Relaxed structures: amorphous In54Ga30Al16 oxide

A learned potential made each cell by melting and quenching, and DFT then relaxed it at 0 K.

A cell of the glass, with its volume free (Al6Ga12In22O60), relaxed in r2SCAN+rVV10:
100
Lattice="10.7456 0 0 0 10.7456 0 0 0 10.7456" pbc="T T T"
In 5.658 1.973 0.162
O 7.798 5.923 0.155
Ga 1.482 5.382 0.34
In 3.398 7.839 0.313
In 0.881 10.58 0.448
In 6.059 9.675 0.635
Al 8.827 9.748 0.723
O 9.057 3.545 0.815
O 10.251 8.751 1.074
Ga 2.197 2.41 1.248
O 4.774 0.527 1.522
In 7.223 4.479 1.515
O 5.242 5.14 1.483
O 10.63 6.109 1.498
O 2.158 9.121 1.536
O 1.288 3.941 1.626
O 2.601 6.347 1.759
O 4.829 8.462 1.88
O 6.647 2.469 2.038
O 7.714 9.835 2.049
O 3.767 2.917 2.108
O 1.587 0.9 2.189
In 0.833 7.744 2.464
In 10.214 4.228 2.597
In 3.714 4.897 2.867
In 3.32 10.175 2.907
Ga 5.088 1.923 2.994
O 9.615 2.319 3.28
O 8.204 4.796 3.354
Ga 5.204 7.632 3.438
O 10.486 9.711 3.638
In 8.484 9.368 3.915
In 0.386 1.151 3.978
O 5.429 5.91 3.999
In 7.719 2.73 4.07
O 4.608 0.548 4.185
O 6.749 8.254 4.293
O 5.619 3.121 4.412
O 0.398 4.975 4.479
O 1.188 7.593 4.564
O 4.047 8.548 4.592
O 1.872 2.504 4.684
O 2.068 10.507 4.7
In 7.475 6.248 4.769
O 3.134 4.928 4.888
O 9.236 7.387 4.853
O 7.521 0.198 5.035
Ga 0.696 9.375 5.237
Al 1.634 4.069 5.381
Al 10.637 6.421 5.428
In 5.708 9.831 5.516
In 3.222 1.313 5.702
Ga 5.016 4.513 5.755
In 2.995 7.108 5.836
O 10.301 0.552 5.871
O 8.631 2.731 5.942
O 6.919 4.799 6.139
Ga 8.512 0.929 6.469
O 9.659 5.358 6.632
O 4.516 6.054 6.758
O 4.68 0.282 6.916
O 4.35 3.044 6.875
Al 8.381 4.163 6.897
O 1.145 6.563 6.872
O 0.488 9.093 6.999
O 1.44 3.904 7.17
O 6.439 8.864 7.192
O 2.181 1.087 7.569
O 3.135 8.371 7.648
Ga 5.487 1.81 7.724
In 0.267 0.28 7.895
O 7.263 1.564 7.883
Ga 0.3 5.249 7.903
O 8.887 10.374 7.978
In 5.143 7.502 8.137
In 8.22 8.362 8.208
O 7.08 6.582 8.323
Ga 1.224 8.013 8.403
In 3.421 10.361 8.592
O 9.811 1.929 8.748
In 2.576 2.867 8.688
O 8.423 4.178 8.663
O 10.062 7.375 8.757
Al 8.422 0.821 9.269
O 4.4 1.661 9.259
O 1.428 9.775 9.334
Al 7.237 5.243 9.388
O 0.256 4.695 9.661
Ga 9.682 3.385 9.88
O 6.048 3.956 9.911
O 4.706 6.64 9.945
O 4.566 9.282 9.928
O 1.715 7.01 10.004
O 2.93 4.266 10.237
O 7.918 8.709 10.341
O 7.04 0.57 10.351
O 1.779 1.691 10.353
Ga 4.587 4.956 10.526
O 9.622 0.301 10.652
In 9.517 7.039 10.726

A cell of the glass, with its volume free (Al7Ga12In21O60), relaxed in r2SCAN+rVV10:
100
Lattice="10.663 0 0 0 10.663 0 0 0 10.663" pbc="T T T"
O 0.428 0.325 0.117
O 9.642 2.623 0.375
In 8.814 7.108 0.36
In 5.025 3.682 0.507
O 6.819 0.768 0.594
O 3.206 10.403 0.606
O 5.845 9.029 0.686
In 0.207 4.349 0.949
O 9.387 9.011 0.882
O 3.664 7.136 1.113
Ga 7.839 2.318 1.226
In 2.233 8.66 1.292
O 1.659 2.226 1.413
In 4.95 0.383 1.486
O 7.332 6.508 1.687
Ga 10.616 1.219 1.857
O 0.541 7.493 1.938
O 4.552 2.33 2.144
O 4.938 4.893 2.245
O 1.831 4.62 2.308
Ga 3.348 5.74 2.31
O 8.801 1.22 2.425
In 6.488 8.254 2.511
O 7.217 3.603 2.568
O 9.722 5.145 2.577
Al 10.071 8.792 2.61
Al 7.968 5.192 2.776
O 0.466 10.233 2.754
Al 2.258 2.653 3.135
O 8.306 8.999 3.342
O 2.887 9.121 3.282
O 5.663 10.194 3.284
O 0.478 2.217 3.54
Ga 5.374 3.444 3.503
In 0.661 6.143 3.591
In 7.564 0.355 3.878
O 2.841 1.035 3.931
O 5.286 7.377 3.898
Al 1.765 10.31 3.948
O 2.817 6.498 3.96
O 3.417 3.534 4.249
O 7.648 6.053 4.294
Al 3.703 7.979 4.28
O 10.487 7.993 4.351
O 6.179 1.941 4.533
In 4.621 0.598 5.017
Al 10.111 2.073 4.965
In 8.523 7.731 5.065
O 9.015 3.492 5.159
O 5.783 4.389 5.172
Ga 5.958 6.203 5.175
O 1.144 5.065 5.307
O 8.954 0.778 5.356
Ga 2.903 4.665 5.592
O 1.332 10.001 5.6
O 3.926 8.667 5.903
O 6.357 10.304 5.965
In 7.225 3.109 6.068
O 0.553 2.311 6.304
O 4.178 5.975 6.339
In 10.235 4.533 6.447
O 6.615 7.467 6.442
O 9.631 6.513 6.542
In 0.227 8.587 6.66
O 8.816 8.914 6.783
O 3.766 0.626 6.976
In 1.722 0.827 7.054
Ga 5.587 8.98 7.055
Ga 3.34 7.437 7.201
In 8.104 0.123 7.264
O 2.952 4 7.406
O 5.769 2.742 7.493
O 1.592 7.184 7.557
O 7.32 5.009 7.721
In 5.064 4.637 7.822
In 8.173 7.031 7.941
O 8.464 2.097 7.969
O 0.38 10.248 8.177
O 10.428 3.921 8.386
O 4.545 8.061 8.418
In 4.989 1.209 8.553
O 6.258 10.213 8.561
Ga 1.625 3.869 8.657
O 1.582 2.019 9.045
O 9.937 7.696 9.135
In 10.134 1.499 9.185
In 8.348 3.934 9.213
Ga 0.97 6.877 9.345
O 8.825 10.32 9.367
O 7.228 7.728 9.653
O 4.836 5.268 9.761
Al 10.441 9.447 9.897
O 1.565 5.22 9.978
O 4.025 2.067 10.129
O 1.385 8.503 10.101
Ga 7.224 9.864 10.236
In 5.188 7.267 10.283
O 9.378 5.286 10.42
O 6.94 3.298 10.531
Ga 2.283 1.221 10.649

A cell of the glass, with its volume free (Al6Ga12In22O60), relaxed in r2SCAN+rVV10:
100
Lattice="10.7089 0 0 0 10.7089 0 0 0 10.7089" pbc="T T T"
In 7.187 0.813 0.355
In 0.46 5.158 0.386
O 2.577 5.542 0.429
O 10.658 3.205 0.457
O 6.747 9.419 0.555
In 2.826 1.237 0.748
In 6.318 4.471 0.739
O 6.717 6.635 0.729
In 2.636 8.155 0.839
In 9.971 9.719 0.777
O 3.724 10.02 0.816
Al 8.517 6.106 1.199
O 0.989 0.447 1.349
O 8.845 7.894 1.483
O 8.93 0.585 1.555
O 0.805 8.625 1.892
O 4.819 4.096 2.123
In 10.668 2.079 2.171
O 10.06 5.699 2.242
In 6.749 8.152 2.344
O 6.292 1.254 2.427
O 7.62 4.984 2.368
O 3.422 7.128 2.39
In 2.993 5.026 2.48
O 1.732 3.4 2.799
O 3.248 0.954 2.993
O 8.996 2.824 3.077
Ga 4.939 0.302 3.333
In 10.015 7.754 3.255
In 1.579 10.154 3.265
Ga 7.707 1.648 3.576
Ga 9.21 4.57 3.595
O 5.529 9.248 3.571
In 5.862 4.358 3.894
O 5.694 6.479 3.936
O 0.576 1.187 4.096
O 8.017 7.942 4.104
O 0.803 6.993 4.418
In 3.866 7.48 4.396
O 8.361 0.215 4.502
In 2.356 2.358 4.587
O 3.014 5.47 4.619
O 2.986 9.345 4.635
O 10.678 9.404 4.603
O 6.931 2.835 4.924
O 10.504 4.258 4.947
O 4.319 3.209 5.023
O 8.128 5.158 5.018
O 5.376 0.517 5.194
Ga 7.087 6.651 5.214
Ga 10.061 0.416 5.315
Ga 1.238 5.361 5.263
In 6.903 9.714 5.324
Ga 0.355 8.025 5.948
Ga 5.421 2.091 6.116
O 9.365 2.123 6.192
O 2.401 0.969 6.294
O 1.73 3.606 6.265
O 6.464 7.954 6.332
Al 2.94 10.024 6.263
Al 7.58 3.945 6.359
O 6.098 5.017 6.374
Al 10.486 3.478 6.645
In 4.005 4.744 6.59
O 3.775 6.954 6.659
O 9.431 7.823 6.811
O 0.764 6.243 6.858
O 1.668 8.915 6.975
O 10.072 10.557 7.15
O 4.308 9.723 7.325
O 7.461 10.297 7.323
O 6.922 2.525 7.492
O 8.973 4.39 7.485
Ga 5.051 8.011 7.454
Ga 8.456 1.161 7.562
O 4.434 2.665 7.678
Ga 8.791 9.138 7.973
In 2.289 2.374 8.088
O 0.263 2.952 8.3
In 2.118 6.917 8.278
O 2.946 4.994 8.4
In 9.489 6.269 8.354
In 0.912 10.062 8.584
O 7.937 7.664 8.843
Al 5.777 2.676 9.015
O 2.4 0.57 9.213
O 5.098 8.055 9.286
O 8.744 1.115 9.377
In 4.228 10.079 9.444
O 9.996 9.254 9.499
In 9.262 3.136 9.647
O 0.462 6.495 9.553
O 2.399 8.547 9.552
O 5.162 4.276 9.736
O 5.456 1.067 9.785
Al 3.44 4.475 9.988
Ga 6.726 7.966 10.124
O 2.828 2.888 10.275
O 7.191 2.923 10.363
O 8.935 5.273 10.378

A cell of the glass, with its volume free (Al7Ga12In21O60), relaxed in r2SCAN+rVV10:
100
Lattice="10.677 0 0 0 10.677 0 0 0 10.677" pbc="T T T"
O 7.43 0.361 0.03
In 9.011 1.74 0.053
O 6.963 3.093 0.209
O 9.622 3.774 0.371
O 1.821 5.444 0.468
Al 3.519 1.305 0.667
O 6.001 8.796 0.836
O 8.738 8.4 1.032
O 10.475 0.625 1.095
O 7.486 5.918 1.302
O 5.188 1.516 1.411
O 3.068 10.359 1.368
O 4.757 4.652 1.513
In 5.525 6.754 1.515
O 10.139 6.058 1.593
O 0.739 8.78 1.571
O 3.461 7.687 1.734
O 2.459 2.289 1.79
Ga 5.922 3.191 1.93
In 1.452 6.888 2.048
In 6.311 10.509 2.04
Al 8.631 7.033 2.167
In 9.514 9.79 2.317
In 9.328 4.188 2.446
O 8.029 0.705 2.727
In 1.144 1.073 2.839
Ga 3.355 9.221 2.893
O 7.397 3.638 3.022
In 3.127 3.671 3.284
O 2.107 5.388 3.325
O 5.158 9.397 3.374
O 5.863 6.546 3.53
O 8.45 8.323 3.529
O 10.261 2.783 3.649
O 5.034 3.192 3.715
O 8.702 5.792 3.765
O 2.234 10.218 3.995
O 10.372 10.641 4.033
Ga 6.877 5.123 4.063
O 0.643 7.307 4.236
In 8.753 1.376 4.586
O 3.408 7.866 4.565
Ga 5.246 7.941 4.581
O 1.999 2.337 4.671
Ga 2.304 6.391 4.918
Al 0.456 3.073 5.246
Ga 9.875 6.312 5.162
Al 8.137 8.843 5.186
O 5.157 0.646 5.307
In 0.674 9.186 5.305
In 3.084 0.598 5.605
In 5.67 2.587 5.601
O 0.351 4.811 5.589
O 7.975 10.498 5.746
O 6.203 4.965 5.755
O 6.567 8.292 5.776
O 7.736 2.891 5.888
O 3.197 5.082 5.862
O 9.577 8.168 6.033
O 10.129 1.999 6.273
O 8.725 5.877 6.616
O 1.601 7.212 6.723
O 1.293 10.552 6.754
In 6.022 10.14 6.872
Al 7.483 4.687 7.019
Al 4.619 5.169 7.014
O 3.832 9.553 6.99
O 4.802 3.406 7.234
O 4.627 6.951 7.345
O 3.504 1.293 7.506
Ga 8.416 2.068 7.521
In 1.359 5.122 7.453
Ga 3.106 7.936 7.498
O 1.419 3.008 7.747
Ga 0.532 1.296 7.822
O 6.753 1.198 7.916
In 9.429 7.304 8.048
Ga 3.268 2.941 8.214
O 6.215 5.309 8.228
O 8.259 3.757 8.341
O 3.212 4.928 8.453
Ga 2.986 10.519 8.481
Al 5.941 7.063 8.628
O 6.194 8.866 8.584
O 9.58 1.315 8.768
O 10.651 5.814 8.918
O 9.723 9.041 9.125
O 2.539 8.689 9.201
O 7.739 6.935 9.298
O 1.497 0.585 9.376
In 5.895 1.595 9.749
O 4.28 0.194 9.897
In 7.629 4.9 10.03
In 7.72 9.047 10.042
O 3.853 2.719 10.051
O 4.875 6.766 10.126
In 3.679 4.91 10.448
In 0.614 9.655 10.365
Ga 0.104 5.209 10.631
In 4.07 8.856 10.662

A cell of the glass, with its volume free (Al6Ga12In22O60), relaxed in r2SCAN+rVV10:
100
Lattice="10.863 0 0 0 10.863 0 0 0 10.863" pbc="T T T"
Ga 1.939 10.181 0.113
O 0.65 3.141 0.153
O 5.522 3.192 0.506
O 7.95 4.783 0.499
O 8.744 1.647 0.55
O 0.609 0.549 0.784
In 2.236 7.117 0.954
O 2.539 4.801 1.191
Al 1.353 2.066 1.313
O 5.953 7.367 1.252
In 7.43 2.916 1.424
O 3.112 1.727 1.459
O 7.399 10.2 1.544
O 2.109 9.326 1.716
In 9.524 10.798 1.698
In 4.191 3.769 1.918
In 7.32 5.992 2.066
O 0.687 6.433 2.188
O 4.818 9.812 2.43
Al 5.013 8.044 2.6
O 3.459 7.198 2.714
O 0.808 2.812 2.813
Ga 1.353 4.668 2.757
Ga 6.301 10.859 2.791
O 5.824 4.761 2.867
O 9.619 9.094 2.945
O 6.498 1.816 3
O 8.571 3.884 3.018
O 8.994 6.59 3.109
Al 10.515 7.583 3.053
In 3.025 10.638 3.147
O 9.344 1.057 3.492
O 3.116 4.024 3.707
O 5.766 7.434 4.093
O 1.354 0.439 4.239
Ga 0.064 1.763 4.181
Ga 9.392 5.122 4.173
Al 2.527 7.599 4.164
O 0.837 8.015 4.306
In 7.993 2.497 4.436
O 0.36 4.959 4.373
O 4.203 1.087 4.5
In 4.864 5.335 4.588
O 6.638 10.199 4.552
In 8.466 9.133 4.747
O 3.258 9.099 4.815
Ga 3.385 2.663 5.024
O 3.093 6.366 5.283
Ga 5.663 0.614 5.57
O 8.216 4.675 5.561
O 9.014 7.265 5.632
O 9.951 2.42 5.703
In 1.181 9.744 5.685
O 4.689 3.623 5.901
O 9.926 10.078 5.897
O 1.883 2.956 6.031
In 4.939 8.092 5.982
O 7.173 1.59 6.091
In 1.625 5.083 6.121
O 5.653 6.042 6.44
Ga 7.513 6.334 6.483
O 6.935 8.29 6.75
O 2.261 0.118 7.045
In 9.272 0.839 6.977
Ga 10.259 7.421 7.034
O 10.79 5.676 7.1
O 1.055 8.194 7.097
O 5.094 0.369 7.313
In 9.485 4.082 7.27
In 4.56 4.645 7.785
O 3.952 8.556 7.755
In 1.677 1.89 7.862
O 2.684 5.463 7.957
O 8.185 5.628 8.082
Ga 3.651 10.335 8.065
Al 7.626 8.923 8.216
O 7.889 10.648 8.164
In 6.665 1.508 8.288
O 9.328 8.381 8.335
O 8.588 2.522 8.399
O 0.305 3.358 8.434
O 10.723 0.571 8.571
O 5.873 3.344 8.661
In 2.296 7.533 8.684
O 3.088 2.903 9.127
Ga 10.325 9.678 9.269
O 5.384 6 9.393
In 7.034 4.788 9.578
O 6.69 8.792 9.731
O 3.205 0.089 9.79
In 1.69 4.457 9.785
O 1.093 9.085 9.788
In 10.06 2.12 9.933
O 1.244 6.408 10.098
O 6.163 0.681 10.184
Ga 5.356 7.587 10.308
In 4.344 1.75 10.432
O 3.585 8 10.446
O 9.105 9.985 10.591
Al 7.317 10.264 10.648

A cell of the glass, with its volume free (Al6Ga12In22O60), relaxed in r2SCAN+rVV10:
100
Lattice="10.7915 0 0 0 10.7915 0 0 0 10.7915" pbc="T T T"
O 8.894 2.953 0
In 9.204 0.887 0.072
O 7.176 6.58 0.071
Ga 3.273 0.122 0.268
O 7.136 0.419 0.294
O 1.527 6.452 0.268
O 4.428 9.492 0.433
O 9.341 9.456 0.418
O 1.691 9.288 0.553
Al 7.571 3.644 0.916
O 4.514 1.489 0.993
O 4.443 6.986 1.106
O 2.016 0.997 1.296
Ga 0.745 2.8 1.485
O 10.298 1.429 1.85
Ga 6.196 0.886 1.896
Ga 7.169 6.421 1.937
O 8.191 4.902 2.031
Ga 5.128 8.759 2.016
O 6.791 2.624 2.091
Ga 8.476 9.46 2.097
In 0.738 6.459 2.155
O 0.027 4.418 2.348
O 7.022 8.247 2.301
In 1.076 10.2 2.373
O 2.216 3.157 2.589
Ga 3.337 1.695 2.656
Al 4.192 6.249 2.686
O 7.705 0.188 2.832
O 5.717 5.406 2.779
O 5.107 10.438 2.929
O 9.651 6.721 3.193
O 1.277 8.215 3.234
O 9.959 9.849 3.227
O 2.591 5.794 3.321
Al 9.413 4.865 3.453
O 4.386 7.852 3.546
In 9.267 1.229 3.738
O 2.456 0.331 3.771
O 4.565 2.397 3.876
In 6.386 3.692 3.858
O 8.538 3.327 4.12
In 1.476 4.037 4.293
In 10.322 8.238 4.635
In 2.577 7.43 4.738
O 0.364 1.958 4.784
In 4.722 9.948 4.933
O 10.467 4.784 4.993
O 7.264 5.79 5.168
Ga 1.45 0.406 5.365
O 2.813 9.365 5.627
O 8.604 8.628 5.725
O 8.605 1.117 5.817
Ga 7.203 7.496 5.815
In 3.983 2.518 5.917
O 6.012 3.273 5.923
O 2.88 4.246 5.852
O 0.805 7.186 5.932
O 0.166 10.017 5.904
In 9.707 3.093 6.014
O 5.815 8.644 6.171
O 5.078 0.73 6.368
O 3.526 6.949 6.576
O 2.466 1.046 6.756
In 6.943 1.676 7.025
In 6.728 4.928 7.038
In 9.245 10.2 7.031
Ga 2.879 8.577 7.31
Ga 3.372 5.272 7.365
O 8.161 3.496 7.581
O 0.1 3.123 7.718
O 6.943 6.937 7.723
In 0.354 6.772 7.864
Al 3.964 0.574 7.972
Al 5.543 8.283 8.001
O 4.251 9.576 8.001
O 4.983 4.786 8.152
O 3.555 2.54 8.281
O 8.035 0.467 8.405
O 9.802 8.593 8.427
O 1.88 5.365 8.464
In 1.493 1.94 8.644
O 1.716 8.264 8.704
O 5.505 1.052 8.918
O 9.63 5.931 8.995
O 4.464 7.28 9.078
O 6.702 9.026 9.133
In 9.63 3.881 9.15
O 2.731 0.352 9.34
O 10.673 0.664 9.369
In 8.237 7.567 9.399
Al 6.721 10.707 9.479
In 0.34 9.502 9.802
In 4.749 2.787 9.999
Ga 2.013 4.856 10.246
In 5.343 5.76 10.159
O 0.925 3.35 10.45
O 6.417 3.957 10.428
In 3.075 7.92 10.496
O 3.714 4.469 10.755
